Relaxed structures from a DFT study of N on O's site in amorphous Ga-Zn oxide (Ga:Zn = 1:1)

They can include metastable forms and reference structures, such as a clean host or a free molecule. Learned potentials proposed many of the starting structures, and made any amorphous part.

A periodic cell (Ga36NO89Zn36, charge -1), relaxed in HSE06:
162
Lattice="12.7133 0 0 0 12.7133 0 0 0 12.7133" pbc="T T T"
Zn 9.871 10.474 -0.001
O 2.907 1.538 0.144
Zn 3.667 8.962 0.059
Zn 2.642 12.186 0.147
Ga 6.915 9.32 0.268
O 9.666 3.56 0.447
Ga 4.447 6.038 0.417
O 5.228 9.882 0.588
O 8.029 10.736 0.594
O 12.5 9.109 0.717
Ga 1.4 2.364 0.837
O 2.972 4.997 0.838
O 0.384 6.464 0.806
Zn 4.998 1.798 0.857
O 5.794 12.643 1.002
O 7.026 2.53 1.09
Zn 12.368 12.318 1.123
Ga 7.691 12.472 1.162
O 7.513 7.931 1.301
O 0.078 1.359 1.537
Ga 6.359 4.161 1.519
O 10.729 11.362 1.465
O 2.967 8.084 1.652
Zn 9.333 8.212 1.714
Zn 1.128 7.944 1.824
Zn 9.558 4.847 1.856
Ga 4.978 11.163 1.901
O 3.162 11.398 1.874
O 10.37 6.588 2.063
O 4.803 3.311 2.22
O 5.12 6.324 2.165
Ga 11.74 9.843 2.328
O 1.757 3.131 2.465
O 0.249 11.137 2.648
Ga 3.129 4.271 2.739
O 7.578 4.91 2.68
Zn 6.937 6.821 2.74
O 8.208 0.008 2.867
Ga 3.799 7.304 3.065
O 10.047 9.432 3.072
Zn 9.862 11.818 3.248
O 12.595 8.301 3.325
O 6.066 10.762 3.27
Ga 1.911 11.294 3.297
Zn 0.743 1.612 3.432
O 9.892 3.906 3.533
Ga 11.465 6.816 3.519
O 2.755 5.887 3.606
O 12.475 5.316 3.805
Ga 5.157 2.467 3.916
O 4.929 0.7 4.019
O 1.866 0.215 4.064
Zn 6.669 12.443 4.098
Ga 8.199 3.792 4.215
O 4.534 8.408 4.274
O 2.076 9.753 4.318
Ga 11.471 3.943 4.446
O 7.614 7.618 4.419
Zn 6.326 9.262 4.43
O 3.772 3.501 4.503
O 6.842 2.645 4.555
O 12.207 2.336 4.671
Zn 9.467 8.616 4.764
Zn 1.362 5.62 4.892
O 10.63 12.231 4.925
Zn 3.371 0.324 5.208
O 10.732 7.201 5.158
Zn 0.512 8.913 5.174
Ga 3.576 9.604 5.343
Zn 10.868 1.262 5.609
O 8.172 4.934 5.695
O 9.207 2.436 5.826
O 3.802 11.305 5.92
Ga 7.461 6.619 5.98
O 7.055 12.431 6.049
Zn 7.509 1.571 6.228
Ga 3.06 3.341 6.176
O 1.488 4.208 6.195
O 0.91 7.103 6.157
O 11.194 4.522 6.288
N 6.323 9.632 6.308
O 9.528 9.775 6.257
Zn 11.096 10.997 6.314
O 2.955 1.585 6.692
Ga 9.467 4.006 6.736
Zn 11.643 6.447 6.666
O 5.708 6.587 6.746
O 0 9.993 6.658
Zn 7.934 10.766 6.746
Zn 5.474 11.373 6.817
O 3.507 8.521 6.903
Zn 0.023 3.389 7.167
O 4.445 3.814 7.344
Ga 5.399 8.414 7.305
O 11.548 1.88 7.419
O 8.403 7.009 7.473
Ga 2.179 7.384 7.466
Zn 9.129 8.698 7.905
O 6.915 2.218 7.986
Ga 4.916 5.448 7.97
Zn 5.059 2.2 8.219
Zn 0.973 10.372 8.236
O 10.872 11.865 8.155
Zn 2.242 1.09 8.376
O 3.141 6.034 8.382
O 9.023 4.12 8.49
O 11.674 6.305 8.642
O 8.205 10.256 8.683
O 5.202 11.093 8.746
Ga 10.899 0.886 8.777
O 1.269 8.285 8.803
O 1.035 3.687 8.922
Zn 7.863 5.773 8.878
O 2.059 11.847 8.866
O 5.686 8.518 9.097
O 10.673 8.9 9.091
Ga 8.181 2.627 9.233
O 4.073 1.014 9.281
Ga 12.197 7.927 9.33
O 9.149 1.06 9.499
O 6.003 5.492 9.486
Ga 10.84 10.665 9.521
Ga 3.791 11.843 9.548
Ga 2.426 4.708 9.562
Ga 6.641 10.127 9.61
Ga 10.693 5.397 9.997
O 12.645 10.609 10.065
O 11.989 1.062 10.225
O 9.084 6.282 10.22
O 1.735 1.544 10.322
Ga 0.17 2.718 10.28
O 11.233 3.644 10.291
O 3.768 3.693 10.313
Zn 5.726 7.287 10.535
Zn 0.695 12.463 10.493
Zn 2.051 7.693 10.677
O 6.968 11.687 10.709
Ga 8.6 12.489 10.765
O 7.63 3.18 10.875
O 1.81 5.822 10.898
Ga 3.477 1.912 10.958
Zn 5.73 3.861 10.99
O 9.973 11.312 10.98
O 12.635 8.117 11.096
Zn 8.871 7.815 11.225
O 7.141 8.726 11.217
O 3.844 11.95 11.362
O 2.295 9.351 11.535
O 5.231 1.89 11.624
Zn 5.629 12.639 11.645
O 11.228 5.836 11.744
O 4.317 7.277 11.821
Ga 0.55 9.879 11.782
O 0.599 3.541 12.264
Zn 11.264 3.953 12.265
O 0.813 11.696 12.338
O 8.476 0.693 12.411
Ga 8.292 2.554 12.494
O 5.852 4.933 12.646
Ga 1.389 5.266 12.606
Ga 11.715 7.397 12.585
O 10.075 8.47 12.551
